Relaxed structures from a DFT study of gaseous PdO(OH); name: hydroxooxopalladium

They can include metastable forms and fragments. An ion may have rearranged or come apart. Learned potentials proposed many of the starting structures.

The neutral form of PdO(OH) (1 H, 2 O and 1 Pd atoms, quartet), relaxed in ωB97X-D3(BJ):
4
pbc="F F F"
Pd -0.467 0.464 -0.074
O -1.866 1.422 -0.561
O 1.067 -0.51 0.499
H 1.266 -1.376 0.135

The cation of PdO(OH) (1 H, 2 O and 1 Pd atoms, charge +1, triplet), relaxed in ωB97X-D3(BJ):
4
pbc="F F F"
Pd -0.493 0.514 -0.197
O -1.683 1.579 -0.956
O 0.867 -0.645 0.752
H 1.309 -1.448 0.401

The anion of PdO(OH) (1 H, 2 O and 1 Pd atoms, charge -1, triplet), relaxed in ωB97X-D3(BJ):
4
pbc="F F F"
Pd -0.46 0.482 -0.069
O -1.925 1.36 -0.613
O 1.168 -0.485 0.54
H 1.217 -1.357 0.142
